Relaxed surfaces of ZnTe (P63mc)

Miller indices refer to the conventional cell with roughly a = 4.3 Å, c = 7.0 Å. A slab's termination, or an adsorbate's site, needn't be the most stable one. Unless it was free, the lattice is the bulk crystal's, which may come from another functional.

A (11-20) slab (14 Te and 14 Zn atoms), relaxed in r2SCAN:
28
Lattice="7.0996 0 0 0 7.4695 0 0 0 27.1975" pbc="T T F"
Te 6.211 2.39 6.969
Te 2.661 5.079 6.969
Zn 3.795 2.891 7.679
Zn 0.246 4.579 7.679
Zn 7.036 1.297 9.208
Zn 3.486 6.172 9.208
Te 2.608 1.227 9.294
Te 6.158 6.242 9.294
Te 6.158 2.485 11.429
Te 2.608 4.984 11.429
Zn 3.5 2.487 11.454
Zn 7.05 4.983 11.454
Te 2.604 1.24 13.599
Zn 7.051 1.253 13.599
Zn 3.501 6.217 13.599
Te 6.154 6.229 13.599
Zn 3.5 2.487 15.743
Zn 7.05 4.983 15.743
Te 6.158 2.485 15.768
Te 2.608 4.984 15.768
Te 2.608 1.227 17.904
Te 6.158 6.242 17.904
Zn 7.036 1.297 17.99
Zn 3.486 6.172 17.99
Zn 3.795 2.891 19.518
Zn 0.246 4.579 19.518
Te 6.211 2.39 20.229
Te 2.661 5.079 20.229

A (10-10) slab (8 Te and 8 Zn atoms), relaxed in r2SCAN:
16
Lattice="4.3125 0 0 0 7.0996 0 0 0 26.7091" pbc="T T F"
Te 2.156 2.731 6.917
Zn 2.156 0.354 7.76
Zn 0 3.391 8.277
Te 0 6.135 8.387
Te 0 2.607 10.829
Zn 0 7.054 10.9
Zn 2.156 3.492 12.078
Te 2.156 6.148 12.134
Te 2.156 2.598 14.575
Zn 2.156 7.042 14.631
Zn 0 3.505 15.809
Te 0 6.157 15.88
Te 0 2.585 18.322
Zn 0 6.941 18.432
Zn 2.156 3.904 18.949
Te 2.156 6.28 19.792

A (21-30) slab (16 Te and 16 Zn atoms), relaxed in r2SCAN:
32
Lattice="7.0996 0 0 0 11.4098 0 0 0 24.6117" pbc="T T F"
Te 2.662 9.052 6.966
Te 6.2 6.405 7.484
Zn 0.263 8.673 7.765
Zn 3.782 7.036 8.078
Te 2.685 1.701 8.321
Zn 3.372 10.656 8.938
Te 6.105 10.588 9.023
Zn 0.299 1.425 9.119
Zn 7.03 5.746 9.885
Te 2.6 5.667 9.952
Zn 3.468 3.149 10.344
Te 6.142 3.277 10.426
Te 2.579 9.777 11.335
Zn 7.015 9.77 11.406
Zn 3.477 7.318 11.825
Te 6.141 7.316 11.852
Te 2.591 2.464 12.76
Zn 7.027 2.462 12.787
Zn 3.465 0.01 13.206
Te 6.129 0.003 13.276
Te 2.592 6.503 14.186
Zn 7.018 6.631 14.268
Zn 3.48 4.033 14.727
Te 6.15 4.113 14.66
Zn 3.849 8.354 15.493
Te 2.555 10.602 15.589
Zn 6.922 10.533 15.674
Te 6.235 8.079 16.291
Zn 0.232 2.744 16.534
Zn 3.813 1.107 16.847
Te 2.651 3.375 17.127
Te 6.212 0.728 17.646
